Relaxed structures from a DFT study of a free-standing 0.85 nm diameter [111] nanowire of Cu (Fm-3m); 31 atoms per repeat

They can include metastable forms, forms that only their symmetry keeps from distorting, and reference structures, such as a clean host or a free molecule. Many lattices were held, and may come from another functional.

A wire (31 Cu atoms), relaxed in PBEsol:
31
Lattice="6.1932 0 0 0 18.7 0 0 -9.35 16.1947" pbc="T F F"
Cu 2.098 3.982 4.464
Cu 4.095 5.368 4.464
Cu 4.165 3.223 5.583
Cu 0 4.675 5.576
Cu 2.028 6.127 5.582
Cu 2.098 1.875 5.68
Cu 4.095 7.475 5.68
Cu 0 2.492 6.837
Cu 0 6.858 6.837
Cu 4.095 1.182 6.881
Cu 2.038 3.965 6.867
Cu 4.155 5.385 6.867
Cu 2.098 8.168 6.881
Cu 2.028 1.771 8.097
Cu 4.155 3.255 8.097
Cu 0 4.675 8.097
Cu 2.038 6.095 8.097
Cu 4.165 7.579 8.097
Cu 4.095 1.182 9.314
Cu 2.038 3.965 9.327
Cu 4.155 5.385 9.327
Cu 2.098 8.168 9.314
Cu 0 2.492 9.358
Cu 0 6.858 9.358
Cu 2.098 1.875 10.514
Cu 4.095 7.475 10.514
Cu 4.165 3.223 10.612
Cu 0 4.675 10.619
Cu 2.028 6.127 10.612
Cu 2.098 3.982 11.731
Cu 4.095 5.368 11.731

A wire (31 Cu atoms), relaxed in r2SCAN:
31
Lattice="6.1932 0 0 0 18.7 0 0 -9.35 16.1947" pbc="T F F"
Cu 2.104 3.977 4.45
Cu 4.09 5.373 4.449
Cu 4.17 3.218 5.574
Cu 0 4.675 5.566
Cu 2.024 6.133 5.572
Cu 2.104 1.865 5.669
Cu 4.089 7.484 5.669
Cu 0 2.482 6.832
Cu 0 6.868 6.831
Cu 4.089 1.167 6.878
Cu 2.037 3.961 6.861
Cu 4.156 5.39 6.859
Cu 2.104 8.183 6.879
Cu 2.024 1.759 8.097
Cu 4.156 3.245 8.097
Cu 0 4.675 8.097
Cu 2.037 6.105 8.098
Cu 4.169 7.591 8.097
Cu 4.089 1.167 9.316
Cu 2.037 3.96 9.336
Cu 4.156 5.389 9.334
Cu 2.104 8.183 9.317
Cu 0 2.482 9.364
Cu 0 6.868 9.363
Cu 2.104 1.866 10.526
Cu 4.089 7.485 10.526
Cu 4.169 3.217 10.623
Cu 0 4.675 10.629
Cu 2.024 6.132 10.621
Cu 2.104 3.977 11.745
Cu 4.089 5.374 11.745
